Relaxed structures: Pnma Ir3Si4(100) on Im-3m W(111)

4 cells of Ir3Si4(100) on 5 of W(111), with [010] along [1-21]; the film is strained by +4.8% and −3.6% in the plane and −0.5% along its normal. The learned potential PET-MAD placed the film on the substrate, for up to three pairs of terminations. DFT then relaxed up to 6 Å on each side of the interface, with the rest of the substrate held and the rest of the film rigid, and the same atoms of each slab alone.

The interface (48 Ir, 64 Si and 65 W atoms), relaxed in r2SCAN+rVV10:
177
Lattice="0 7.7376 0 -11.1682 -3.8688 0 0 0 43.2" pbc="T T F"
W -8.93 -0.004 6.822
W -4.463 -0.004 6.822
W -11.163 3.865 6.822
W -6.696 3.865 6.822
W -2.229 3.865 6.822
W -8.928 -2.583 7.553
W -11.162 1.286 7.553
W -6.694 1.286 7.553
W -2.227 1.286 7.553
W -4.461 5.154 7.553
W -11.164 -1.295 8.34
W -6.697 -1.295 8.34
W -8.93 2.573 8.34
W -4.463 2.573 8.34
W -2.229 6.442 8.34
W -8.931 -0.002 9.31
W -4.463 -0.002 9.31
W -11.164 3.867 9.31
W -6.697 3.867 9.31
W -2.23 3.867 9.31
W -8.932 -2.581 10.226
W -11.165 1.288 10.226
W -6.698 1.288 10.226
W -2.231 1.288 10.226
W -4.464 5.157 10.226
W -11.166 -1.29 11.136
W -6.699 -1.29 11.136
W -8.933 2.579 11.136
W -4.465 2.579 11.136
W -2.232 6.447 11.136
W -8.935 0 12.059
W -4.467 0 12.059
W 0 0 12.059
W -6.701 3.869 12.059
W -2.234 3.869 12.059
W -8.927 -2.587 12.959
W -11.166 1.3 12.964
W -6.7 1.294 13.01
W -2.243 1.283 12.971
W -4.472 5.157 12.97
W 0 2.574 13.812
W -6.704 -1.287 13.873
W -8.927 2.574 13.914
W -4.48 2.574 13.903
W -2.233 6.44 13.89
W -8.932 0.022 14.783
W -4.49 0.006 14.797
W -2.213 3.875 14.785
W 0.001 7.71 14.782
W -6.689 3.855 14.851
W -8.939 -2.586 15.608
W -4.468 5.152 15.618
W -11.16 1.265 15.685
W -2.234 1.269 15.653
W -6.728 1.27 15.831
W -0.014 2.531 16.429
W -6.769 -1.303 16.625
W -4.381 2.606 16.638
W -2.208 6.429 16.644
W -8.951 2.606 16.703
W -4.462 -0.01 17.434
W -9.227 0.027 17.451
W -2.048 3.834 17.544
W -0.013 7.71 17.492
W -6.677 3.949 17.595
Si -4.145 4.979 18.041
Si -9.039 -2.484 18.075
Si -2.218 1.146 18.235
Si -7.133 0.266 18.711
Ir -0.115 5.496 18.699
Ir -5.669 1.991 18.979
Ir -0.084 2.35 19.025
Ir -5.689 -1.55 19.208
Ir -9.148 0.281 20.143
Ir -3.567 0.311 20.09
Ir -9.205 4.094 20.107
Ir -3.69 4.143 20.204
Si -2.028 5.998 20.21
Si -7.62 2.263 20.387
Si -2.062 2.32 20.437
Si -7.669 -1.713 20.517
Si -10.687 2.128 21.016
Si -5.062 2.189 21.237
Si -10.665 -1.658 21.277
Si -5.053 -1.681 21.396
Si -2.395 0.252 22.115
Si -8.018 0.274 22.212
Si -8.049 4.103 22.199
Si -2.434 4.149 22.203
Ir -1.245 6.061 22.716
Ir -10.272 0.264 22.848
Ir -4.66 0.253 22.847
Ir -6.858 2.198 22.81
Ir -1.292 2.199 22.83
Ir -10.289 4.12 22.835
Ir -6.91 -1.692 22.869
Ir -4.679 4.121 22.888
Si -9.138 -1.683 23.804
Si -9.092 2.193 23.784
Si -3.498 2.18 23.803
Si -3.459 6.071 23.774
Si -6.314 0.265 24.648
Si -0.73 0.265 24.648
Si -6.314 4.134 24.648
Si -0.73 4.134 24.648
Ir -7.487 -1.686 25.618
Ir -9.643 0.295 25.647
Ir -4.059 0.295 25.647
Ir -7.487 2.183 25.618
Ir -1.902 2.183 25.618
Ir -9.643 4.164 25.647
Ir -4.059 4.164 25.647
Ir -1.902 6.052 25.618
Si -10.808 -1.642 26.22
Si -5.224 -1.642 26.22
Si -10.808 2.227 26.22
Si -5.224 2.227 26.22
Si -7.846 0.266 27.218
Si -2.262 0.266 27.218
Si -7.846 4.135 27.218
Si -2.262 4.135 27.218
Si -10.426 -3.6 27.992
Si -10.426 0.269 27.992
Si -4.842 0.269 27.992
Si -4.842 4.138 27.992
Ir -6.373 -1.665 28.321
Ir -6.373 2.204 28.321
Ir -0.789 2.204 28.321
Ir -0.789 6.073 28.321
Ir -8.523 0.265 29.52
Ir -2.939 0.265 29.52
Ir -8.523 4.134 29.52
Ir -2.939 4.134 29.52
Si -10.059 -1.672 29.851
Si -10.059 2.197 29.851
Si -4.475 2.196 29.851
Si -4.475 6.065 29.851
Si -7.059 -1.685 30.626
Si -7.059 2.183 30.626
Si -1.475 2.183 30.626
Si -1.475 6.052 30.626
Si -9.664 0.255 31.627
Si -4.08 0.255 31.627
Si -9.664 4.124 31.627
Si -4.08 4.124 31.627
Ir -10.818 -1.681 32.21
Ir -5.233 -1.681 32.21
Ir -7.382 0.249 32.167
Ir -1.798 0.249 32.167
Ir -10.818 2.188 32.21
Ir -5.233 2.188 32.21
Ir -7.382 4.118 32.167
Ir -1.798 4.118 32.167
Si -8.574 -1.679 33.195
Si -8.574 2.19 33.195
Si -2.99 2.19 33.195
Si -2.99 6.059 33.195
Si -5.833 0.261 34.048
Si -0.249 0.262 34.048
Si -5.833 4.13 34.048
Si -0.249 4.13 34.048
Ir -8.125 0.268 34.901
Ir -2.541 0.268 34.901
Ir -8.125 4.137 34.901
Ir -2.541 4.137 34.901
Ir -10.268 -1.671 35.051
Ir -10.268 2.198 35.051
Ir -4.684 2.198 35.051
Ir -4.684 6.067 35.051
Si -6.984 -1.671 35.532
Si -6.984 2.198 35.532
Si -1.4 2.198 35.532
Si -1.4 6.067 35.532
Si -9.87 0.261 36.457
Si -4.286 0.261 36.457
Si -9.87 4.13 36.457
Si -4.286 4.13 36.457

The strained slab of Pnma Ir3Si4(100) alone (48 Ir and 64 Si atoms), relaxed in r2SCAN+rVV10:
112
Lattice="0 7.7376 0 -11.1682 -3.8688 0 0 0 30.72" pbc="T T F"
Si -7.11 0.176 6.512
Si -1.52 0.176 6.514
Si -7.11 4.045 6.512
Si -1.532 4.045 6.51
Ir -5.827 -1.758 6.784
Ir -5.827 2.111 6.784
Ir -0.243 2.115 6.784
Ir -0.243 5.975 6.784
Ir -9.113 0.175 7.878
Ir -3.526 0.175 7.878
Ir -9.112 4.044 7.879
Ir -3.531 4.044 7.879
Si -7.718 -1.759 8.162
Si -7.718 2.109 8.162
Si -2.134 2.11 8.162
Si -2.134 5.978 8.162
Si -10.654 -1.76 8.954
Si -10.654 2.108 8.954
Si -5.07 2.108 8.954
Si -5.07 5.978 8.954
Si -8.07 0.174 9.947
Si -2.486 0.174 9.947
Si -8.07 4.043 9.948
Si -2.487 4.043 9.947
Ir -6.915 -1.761 10.524
Ir -6.915 2.108 10.524
Ir -1.331 2.108 10.524
Ir -1.331 5.976 10.524
Ir -10.331 0.171 10.572
Ir -4.747 0.171 10.572
Ir -10.332 4.039 10.572
Ir -4.748 4.039 10.572
Si -9.148 -1.765 11.52
Si -9.148 2.104 11.52
Si -3.563 2.104 11.52
Si -3.563 5.972 11.52
Si -6.368 0.168 12.37
Si -0.784 0.168 12.37
Si -6.368 4.037 12.37
Si -0.784 4.037 12.37
Ir -7.541 -1.783 13.34
Ir -7.541 2.086 13.34
Ir -1.957 2.086 13.34
Ir -1.957 5.955 13.34
Ir -9.697 0.198 13.37
Ir -4.113 0.198 13.37
Ir -9.697 4.067 13.37
Ir -4.113 4.067 13.37
Si -10.862 -1.739 13.942
Si -5.278 -1.739 13.942
Si -10.862 2.13 13.942
Si -5.278 2.13 13.942
Si -7.9 0.169 14.94
Si -2.316 0.169 14.94
Si -7.9 4.038 14.94
Si -2.316 4.038 14.94
Si -10.48 0.172 15.715
Si -4.896 0.172 15.715
Si -10.48 4.041 15.715
Si -4.896 4.041 15.715
Ir -6.428 -1.762 16.044
Ir -6.428 2.107 16.044
Ir -0.844 2.107 16.044
Ir -0.844 5.976 16.044
Ir -8.578 0.168 17.243
Ir -2.994 0.168 17.243
Ir -8.578 4.037 17.243
Ir -2.994 4.037 17.243
Si -10.114 -1.769 17.574
Si -10.114 2.099 17.574
Si -4.529 2.099 17.574
Si -4.529 5.968 17.574
Si -7.113 -1.782 18.348
Si -7.113 2.086 18.348
Si -1.529 2.086 18.348
Si -1.529 5.955 18.348
Si -9.718 0.158 19.349
Si -4.134 0.158 19.349
Si -9.718 4.027 19.349
Si -4.134 4.027 19.349
Ir -10.872 -1.778 19.933
Ir -5.288 -1.778 19.933
Ir -7.436 0.152 19.89
Ir -1.852 0.152 19.89
Ir -10.872 2.091 19.933
Ir -5.288 2.091 19.933
Ir -7.436 4.021 19.89
Ir -1.852 4.021 19.89
Si -8.628 -1.776 20.918
Si -8.628 2.093 20.918
Si -3.044 2.093 20.918
Si -3.044 5.961 20.918
Si -5.887 0.164 21.77
Si -0.303 0.164 21.77
Si -5.887 4.033 21.77
Si -0.303 4.033 21.77
Ir -8.18 0.171 22.624
Ir -2.595 0.171 22.624
Ir -8.18 4.04 22.624
Ir -2.595 4.04 22.624
Ir -10.322 -1.768 22.773
Ir -10.322 2.101 22.773
Ir -4.738 2.101 22.773
Ir -4.738 5.97 22.773
Si -7.038 -1.768 23.255
Si -7.038 2.101 23.255
Si -1.454 2.101 23.255
Si -1.454 5.97 23.255
Si -9.924 0.164 24.18
Si -4.34 0.164 24.18
Si -9.924 4.033 24.18
Si -4.34 4.033 24.18

The interface (48 Ir, 64 Si and 65 W atoms), relaxed in r2SCAN+rVV10:
177
Lattice="0 7.7376 0 -11.1682 -3.8688 0 0 0 43.2" pbc="T T F"
W -8.93 -0.004 6.903
W -4.463 -0.004 6.903
W -11.163 3.865 6.903
W -6.696 3.865 6.903
W -2.229 3.865 6.903
W -8.928 -2.583 7.633
W -11.162 1.286 7.633
W -6.694 1.286 7.633
W -2.227 1.286 7.633
W -4.461 5.154 7.633
W -11.164 -1.295 8.421
W -6.697 -1.295 8.421
W -8.93 2.573 8.421
W -4.463 2.573 8.421
W -2.229 6.442 8.421
W -8.931 -0.002 9.39
W -4.463 -0.002 9.39
W -11.164 3.867 9.39
W -6.697 3.867 9.39
W -2.23 3.867 9.39
W -8.932 -2.581 10.306
W -11.165 1.288 10.306
W -6.698 1.288 10.306
W -2.231 1.288 10.306
W -4.464 5.157 10.306
W -11.166 -1.29 11.216
W -6.699 -1.29 11.216
W -8.933 2.579 11.216
W -4.465 2.579 11.216
W -2.232 6.447 11.216
W -8.935 0 12.139
W -4.467 0 12.139
W 0 0 12.139
W -6.701 3.869 12.139
W -2.234 3.869 12.139
W -0.002 5.157 13.045
W -8.921 -2.57 13.06
W -6.69 1.295 13.066
W -2.242 1.3 13.079
W -4.466 5.161 13.052
W -11.164 -1.285 13.945
W -8.922 2.586 13.928
W -6.703 -1.284 13.983
W -4.46 2.583 13.983
W -2.24 6.448 13.96
W -0.007 0.021 14.805
W -8.929 -0.006 14.865
W -4.451 0.023 14.885
W -6.702 3.87 14.9
W -2.232 3.856 14.927
W -11.167 1.286 15.705
W -4.468 5.156 15.696
W -8.936 -2.582 15.815
W -6.683 1.302 15.786
W -2.219 1.296 15.835
W -8.954 2.532 16.625
W -11.121 -1.25 16.723
W -2.2 6.431 16.743
W -6.738 -1.264 16.762
W -4.47 2.611 16.835
W -11.066 3.9 17.365
W -8.944 0.015 17.508
W -4.37 0.003 17.521
W -6.924 3.88 17.581
W -2.216 3.896 17.637
Si -4.814 5.225 18.098
Si -11.116 1.611 18.244
Si -6.561 1.366 18.361
Si -1.045 1.748 18.799
Ir -8.826 -2.126 19.347
Ir -8.787 1.811 19.538
Ir -3.255 1.845 19.548
Ir -10.92 -0.254 19.606
Ir -3.2 5.723 19.662
Ir -5.29 3.601 19.753
Ir -5.331 -0.142 19.884
Ir -10.963 3.666 19.873
Si -7.66 -0.255 20.011
Si -2.09 -0.107 20.124
Si -7.61 3.767 20.09
Si -2.064 3.789 20.209
Si -10.539 -2.122 21.149
Si -10.604 1.7 21.192
Si -5.046 5.564 21.199
Si -5.085 1.718 21.257
Si -8.081 -2.117 21.903
Si -8.084 1.757 21.933
Si -2.506 1.762 21.979
Si -2.483 5.665 22.019
Ir -6.662 -0.197 22.338
Ir -6.596 3.695 22.314
Ir -0.985 3.687 22.324
Ir -1.042 -0.15 22.384
Ir -9.992 -2.115 23.479
Ir -10.014 1.749 23.509
Ir -4.444 1.751 23.523
Ir -4.436 5.603 23.519
Si -8.495 -0.181 23.849
Si -8.48 3.684 23.832
Si -2.899 3.687 23.843
Si -2.918 -0.18 23.863
Si -5.934 -0.193 24.625
Si -5.934 3.676 24.625
Si -0.35 3.676 24.625
Si -0.35 7.544 24.625
Si -8.896 -2.108 25.622
Si -8.896 1.761 25.622
Si -3.312 1.761 25.622
Si -3.312 5.629 25.622
Ir -11.156 -2.142 26.228
Ir -7.733 -0.169 26.194
Ir -2.149 -0.169 26.194
Ir -11.156 1.727 26.228
Ir -5.572 1.727 26.228
Ir -7.733 3.7 26.194
Ir -2.149 3.7 26.194
Ir -5.572 5.596 26.228
Si -9.987 -0.198 27.195
Si -4.403 -0.198 27.195
Si -9.987 3.67 27.195
Si -4.403 3.67 27.195
Si -7.197 -2.139 28.029
Si -7.197 1.729 28.029
Si -1.613 1.73 28.029
Si -1.613 5.598 28.029
Ir -10.526 -2.109 29.029
Ir -8.37 -0.221 28.999
Ir -2.785 -0.221 28.999
Ir -10.526 1.759 29.029
Ir -4.942 1.76 29.029
Ir -8.37 3.648 28.999
Ir -2.785 3.648 28.999
Ir -4.942 5.628 29.029
Si -6.107 -0.177 29.601
Si -0.522 -0.177 29.601
Si -6.107 3.692 29.601
Si -0.522 3.692 29.601
Si -8.729 -2.138 30.599
Si -8.729 1.731 30.599
Si -3.145 1.731 30.599
Si -3.145 5.6 30.599
Si -5.724 1.734 31.374
Si -0.14 1.734 31.374
Si -5.724 5.602 31.374
Si -0.14 5.602 31.374
Ir -7.258 -0.202 31.699
Ir -1.674 -0.202 31.699
Ir -7.258 3.667 31.699
Ir -1.674 3.667 31.699
Ir -9.442 -2.138 32.894
Ir -9.442 1.731 32.894
Ir -3.858 1.731 32.894
Ir -3.858 5.599 32.894
Si -10.919 -0.204 33.255
Si -5.335 -0.204 33.255
Si -10.919 3.665 33.255
Si -5.335 3.665 33.255
Si -7.926 -0.209 33.964
Si -2.342 -0.209 33.964
Si -7.926 3.66 33.964
Si -2.342 3.66 33.964
Si -10.549 -2.14 35.138
Si -10.549 1.729 35.138
Si -4.965 1.729 35.138
Si -4.965 5.597 35.138
Ir -8.21 -2.14 35.46
Ir -8.21 1.729 35.46
Ir -2.626 1.729 35.46
Ir -2.626 5.598 35.46
Ir -6.113 -0.206 35.559
Ir -6.113 3.662 35.559
Ir -0.529 3.662 35.559
Ir -0.529 7.531 35.559
Si -9.305 -0.206 36.32
Si -3.721 -0.206 36.32
Si -9.305 3.663 36.32
Si -3.721 3.663 36.32

The strained slab of Pnma Ir3Si4(100) alone (48 Ir and 64 Si atoms), relaxed in r2SCAN+rVV10:
112
Lattice="0 7.7376 0 -11.1682 -3.8688 0 0 0 30.72" pbc="T T F"
Si -6.347 -1.959 6.625
Si -6.347 1.91 6.625
Si -0.763 1.91 6.625
Si -0.763 5.779 6.625
Ir -8.728 -1.953 7.432
Ir -8.728 1.916 7.432
Ir -3.144 1.916 7.432
Ir -3.144 5.784 7.432
Ir -10.845 -0.022 7.518
Ir -5.26 -0.022 7.518
Ir -10.845 3.846 7.518
Ir -5.26 3.846 7.518
Si -7.587 -0.018 7.796
Si -2.003 -0.018 7.796
Si -7.587 3.85 7.796
Si -2.003 3.85 7.796
Si -10.565 -1.958 8.994
Si -10.565 1.91 8.994
Si -4.981 1.91 8.994
Si -4.981 5.779 8.994
Si -7.974 -1.948 9.719
Si -7.974 1.921 9.719
Si -2.39 1.921 9.719
Si -2.39 5.79 9.719
Ir -6.491 -0.013 10.073
Ir -0.907 -0.013 10.073
Ir -6.491 3.856 10.073
Ir -0.907 3.856 10.073
Ir -9.897 -1.949 11.257
Ir -9.897 1.92 11.257
Ir -4.313 1.92 11.257
Ir -4.313 5.789 11.257
Si -8.369 -0.014 11.592
Si -2.785 -0.014 11.592
Si -8.369 3.855 11.592
Si -2.785 3.854 11.592
Si -5.8 -0.024 12.37
Si -0.216 -0.024 12.37
Si -5.8 3.845 12.37
Si -0.216 3.845 12.37
Si -8.763 -1.939 13.367
Si -8.763 1.93 13.367
Si -3.179 1.93 13.367
Si -3.179 5.798 13.367
Ir -7.6 0 13.939
Ir -2.016 0 13.939
Ir -7.6 3.869 13.939
Ir -2.016 3.869 13.939
Ir -11.023 -1.973 13.973
Ir -11.023 1.896 13.973
Ir -5.439 1.896 13.973
Ir -5.439 5.765 13.973
Si -9.854 -0.029 14.94
Si -4.269 -0.029 14.94
Si -9.854 3.839 14.94
Si -4.269 3.839 14.94
Si -7.063 -1.97 15.774
Si -7.063 1.899 15.774
Si -1.479 1.899 15.774
Si -1.479 5.767 15.774
Ir -8.236 -0.052 16.744
Ir -2.652 -0.052 16.744
Ir -8.236 3.817 16.744
Ir -2.652 3.817 16.744
Ir -10.393 -1.94 16.774
Ir -10.393 1.929 16.774
Ir -4.808 1.929 16.774
Ir -4.808 5.797 16.774
Si -5.973 -0.008 17.346
Si -0.389 -0.008 17.346
Si -5.973 3.861 17.346
Si -0.389 3.861 17.346
Si -8.595 -1.969 18.344
Si -8.595 1.9 18.344
Si -3.011 1.9 18.344
Si -3.011 5.769 18.344
Si -5.591 1.903 19.119
Si -0.007 1.903 19.119
Si -5.591 5.771 19.119
Si -0.007 5.771 19.119
Ir -7.125 -0.033 19.444
Ir -1.541 -0.033 19.444
Ir -7.125 3.836 19.444
Ir -1.541 3.836 19.444
Ir -9.309 -1.969 20.639
Ir -9.309 1.9 20.639
Ir -3.724 1.9 20.639
Ir -3.724 5.768 20.639
Si -10.786 -0.035 21
Si -5.202 -0.035 21
Si -10.786 3.834 21
Si -5.202 3.834 21
Si -7.792 -0.04 21.709
Si -2.208 -0.04 21.709
Si -7.792 3.829 21.709
Si -2.208 3.829 21.709
Si -10.416 -1.971 22.883
Si -10.416 1.898 22.883
Si -4.832 1.898 22.883
Si -4.832 5.766 22.883
Ir -8.077 -1.971 23.205
Ir -8.077 1.898 23.205
Ir -2.493 1.898 23.205
Ir -2.493 5.767 23.205
Ir -5.98 -0.037 23.304
Ir -0.396 -0.038 23.304
Ir -5.98 3.831 23.304
Ir -0.396 3.831 23.304
Si -9.172 -0.037 24.065
Si -3.587 -0.037 24.065
Si -9.172 3.832 24.065
Si -3.587 3.832 24.065

The interface (48 Ir, 64 Si and 65 W atoms), relaxed in r2SCAN+rVV10:
177
Lattice="0 7.7376 0 -11.1682 -3.8688 0 0 0 43.2" pbc="T T F"
W -8.93 -0.004 6.896
W -4.463 -0.004 6.896
W -11.163 3.865 6.896
W -6.696 3.865 6.896
W -2.229 3.865 6.896
W -8.928 -2.583 7.626
W -11.162 1.286 7.626
W -6.694 1.286 7.626
W -2.227 1.286 7.626
W -4.461 5.154 7.626
W -11.164 -1.295 8.413
W -6.697 -1.295 8.413
W -8.93 2.573 8.413
W -4.463 2.573 8.413
W -2.229 6.442 8.413
W -8.931 -0.002 9.383
W -4.463 -0.002 9.383
W -11.164 3.867 9.383
W -6.697 3.867 9.383
W -2.23 3.867 9.383
W -8.932 -2.581 10.299
W -11.165 1.288 10.299
W -6.698 1.288 10.299
W -2.231 1.288 10.299
W -4.464 5.157 10.299
W -11.166 -1.29 11.209
W -6.699 -1.29 11.209
W -8.933 2.579 11.209
W -4.465 2.579 11.209
W -2.232 6.447 11.209
W -8.935 0 12.132
W -4.467 0 12.132
W 0 0 12.132
W -6.701 3.869 12.132
W -2.234 3.869 12.132
W -6.706 1.291 13.04
W -2.229 1.299 13.04
W -8.93 -2.573 13.052
W -11.161 1.283 13.061
W -4.476 5.156 13.064
W -2.23 6.444 13.882
W -6.699 -1.292 13.964
W -8.929 2.578 13.953
W -4.464 2.58 13.958
W 0 2.579 13.974
W -4.461 0.006 14.844
W -8.936 0.012 14.888
W -11.149 3.864 14.86
W -6.705 3.861 14.875
W -2.248 3.858 14.869
W -8.953 -2.589 15.729
W -6.689 1.298 15.69
W -2.238 1.298 15.714
W -11.14 1.281 15.771
W -4.475 5.147 15.789
W -2.215 6.422 16.49
W -6.677 -1.287 16.702
W -0.019 2.588 16.736
W -8.985 2.566 16.783
W -4.475 2.612 16.851
W -4.404 -0.033 17.521
W -6.784 3.869 17.549
W -8.871 -0.008 17.64
W -2.195 3.936 17.591
W -0.024 7.709 17.562
Si -6.667 1.199 18.111
Si -8.861 -2.513 18.227
Si -2.16 1.456 18.235
Si -2.183 6.329 18.838
Si -10.948 0.271 19.024
Si -4.908 4.319 19.167
Ir -9.555 2.127 19.631
Si -10.44 -3.395 19.839
Si -5.122 0.422 19.79
Ir -3.773 2.306 19.906
Ir -7.285 4.445 20.109
Ir -9.427 -1.296 20.238
Ir -1.79 4.345 20.201
Ir -1.56 0.401 20.284
Ir -7.361 0.596 20.256
Ir -3.988 6.207 20.288
Si -6.082 2.566 20.955
Si -0.405 6.119 20.972
Si -6.253 -1.413 21.137
Si -0.528 2.505 21.108
Si -3.321 0.606 21.944
Si -8.992 0.608 21.999
Si -8.902 4.507 21.967
Si -3.394 4.477 21.992
Ir -10.106 2.564 22.845
Ir -4.536 2.552 22.839
Ir -10.119 -1.309 22.973
Ir -4.548 -1.301 22.986
Ir -6.728 0.615 23.001
Ir -1.122 0.638 23.014
Ir -6.71 4.496 22.966
Ir -1.127 4.488 22.988
Si -7.876 2.555 23.522
Si -2.301 2.557 23.534
Si -2.277 6.428 23.536
Si -7.871 -1.316 23.556
Si -10.494 -3.259 24.547
Si -10.494 0.61 24.547
Si -4.91 0.61 24.547
Si -4.91 4.479 24.547
Si -7.49 0.607 25.322
Si -1.906 0.607 25.322
Si -7.49 4.476 25.322
Si -1.906 4.476 25.322
Ir -9.022 -1.328 25.65
Ir -9.022 2.541 25.65
Ir -3.438 2.541 25.65
Ir -3.438 6.41 25.65
Ir -5.587 0.611 26.849
Ir -0.003 0.611 26.849
Ir -5.587 4.48 26.849
Ir -0.003 4.48 26.849
Si -7.123 -1.32 27.18
Si -7.123 2.549 27.18
Si -1.539 2.549 27.18
Si -1.539 6.417 27.18
Si -9.707 -1.307 27.955
Si -4.123 -1.307 27.955
Si -9.707 2.562 27.955
Si -4.123 2.562 27.955
Si -6.739 0.643 28.951
Si -1.155 0.643 28.951
Si -6.739 4.512 28.951
Si -1.155 4.511 28.951
Ir -7.902 -1.288 29.523
Ir -7.902 2.581 29.523
Ir -2.317 2.581 29.523
Ir -2.317 6.45 29.523
Ir -10.06 -3.254 29.555
Ir -10.06 0.615 29.555
Ir -4.476 0.615 29.555
Ir -4.476 4.484 29.555
Si -5.649 -1.312 30.521
Si -5.649 2.556 30.521
Si -0.065 2.556 30.521
Si -0.065 6.425 30.521
Si -8.44 0.614 31.359
Si -2.856 0.614 31.359
Si -8.44 4.483 31.359
Si -2.856 4.483 31.359
Ir -10.708 -3.261 32.344
Ir -7.262 -1.323 32.316
Ir -10.708 0.607 32.344
Ir -5.124 0.607 32.344
Ir -7.262 2.546 32.316
Ir -1.678 2.546 32.316
Ir -5.124 4.476 32.344
Ir -1.678 6.415 32.316
Si -9.54 -1.324 32.922
Si -3.956 -1.324 32.922
Si -9.54 2.545 32.922
Si -3.956 2.545 32.922
Si -6.983 0.615 33.895
Si -1.399 0.615 33.895
Si -6.983 4.484 33.895
Si -1.399 4.484 33.895
Si -9.916 -3.256 34.7
Si -9.916 0.613 34.7
Si -4.332 0.613 34.7
Si -4.332 4.481 34.7
Ir -8.516 -1.321 35.021
Ir -8.516 2.547 35.021
Ir -2.932 2.547 35.021
Ir -2.932 6.416 35.021
Ir -6.231 0.619 36.066
Ir -0.646 0.619 36.066
Ir -6.231 4.488 36.066
Ir -0.646 4.488 36.066
Si -10.521 -1.314 36.348
Si -4.937 -1.314 36.348
Si -10.521 2.555 36.348
Si -4.937 2.555 36.348

The strained slab of Pnma Ir3Si4(100) alone (48 Ir and 64 Si atoms), relaxed in r2SCAN+rVV10:
112
Lattice="0 7.7376 0 -11.1682 -3.8688 0 0 0 30.72" pbc="T T F"
Si -7.585 -1.395 6.522
Si -7.584 2.474 6.522
Si -2.001 2.473 6.522
Si -2.001 6.342 6.522
Si -10.518 -3.327 7.392
Si -10.518 0.542 7.392
Si -4.934 0.542 7.392
Si -4.934 4.411 7.392
Ir -7.215 0.538 7.966
Ir -1.631 0.538 7.966
Ir -7.215 4.407 7.966
Ir -1.631 4.407 7.966
Ir -9.388 -1.393 8.051
Ir -9.388 2.476 8.051
Ir -3.804 2.476 8.051
Ir -3.804 6.345 8.051
Si -6.062 -1.394 8.922
Si -6.062 2.475 8.922
Si -0.478 2.475 8.922
Si -0.478 6.344 8.922
Si -8.909 0.553 9.772
Si -3.325 0.554 9.772
Si -8.909 4.422 9.772
Si -3.325 4.422 9.772
Ir -10.105 -1.375 10.793
Ir -4.521 -1.375 10.793
Ir -6.697 0.565 10.804
Ir -1.113 0.565 10.804
Ir -10.105 2.494 10.792
Ir -4.521 2.493 10.792
Ir -6.697 4.434 10.804
Ir -1.113 4.434 10.804
Si -7.85 -1.37 11.371
Si -7.85 2.499 11.371
Si -2.265 2.499 11.371
Si -2.265 6.368 11.371
Si -10.46 -3.311 12.378
Si -10.46 0.558 12.378
Si -4.876 0.558 12.378
Si -4.876 4.427 12.378
Si -7.456 0.556 13.153
Si -1.872 0.556 13.153
Si -7.456 4.424 13.153
Si -1.872 4.424 13.153
Ir -8.988 -1.379 13.482
Ir -8.988 2.489 13.482
Ir -3.403 2.489 13.482
Ir -3.403 6.358 13.482
Ir -11.137 -3.31 14.681
Ir -11.137 0.559 14.681
Ir -5.553 0.559 14.681
Ir -5.553 4.428 14.681
Si -7.089 -1.372 15.012
Si -7.089 2.497 15.012
Si -1.505 2.497 15.012
Si -1.505 6.366 15.012
Si -9.673 -1.359 15.786
Si -4.089 -1.359 15.786
Si -9.673 2.51 15.786
Si -4.089 2.51 15.786
Si -6.705 0.591 16.782
Si -1.121 0.591 16.782
Si -6.705 4.46 16.782
Si -1.121 4.46 16.782
Ir -10.026 -3.306 17.386
Ir -7.867 -1.339 17.354
Ir -10.026 0.563 17.386
Ir -4.442 0.563 17.386
Ir -7.867 2.53 17.354
Ir -2.283 2.53 17.354
Ir -4.442 4.432 17.386
Ir -2.283 6.398 17.354
Si -5.615 -1.364 18.352
Si -5.615 2.505 18.352
Si -0.031 2.505 18.352
Si -0.031 6.373 18.352
Si -8.406 0.562 19.191
Si -2.822 0.562 19.191
Si -8.406 4.431 19.191
Si -2.822 4.431 19.191
Ir -7.228 -1.374 20.148
Ir -7.228 2.494 20.148
Ir -1.644 2.494 20.148
Ir -1.644 6.363 20.148
Ir -10.674 -3.313 20.176
Ir -10.674 0.556 20.176
Ir -5.09 0.556 20.176
Ir -5.09 4.425 20.176
Si -9.506 -1.376 20.754
Si -9.506 2.493 20.754
Si -3.922 2.493 20.754
Si -3.922 6.362 20.754
Si -6.949 0.563 21.726
Si -1.365 0.563 21.726
Si -6.949 4.432 21.726
Si -1.365 4.432 21.726
Si -9.882 -3.308 22.531
Si -9.882 0.561 22.531
Si -4.298 0.561 22.531
Si -4.298 4.43 22.531
Ir -8.482 -1.373 22.852
Ir -8.482 2.496 22.852
Ir -2.898 2.496 22.852
Ir -2.898 6.365 22.852
Ir -6.197 0.568 23.897
Ir -0.613 0.568 23.897
Ir -6.197 4.436 23.897
Ir -0.613 4.436 23.897
Si -10.487 -1.366 24.179
Si -4.903 -1.366 24.179
Si -10.487 2.503 24.179
Si -4.903 2.503 24.179
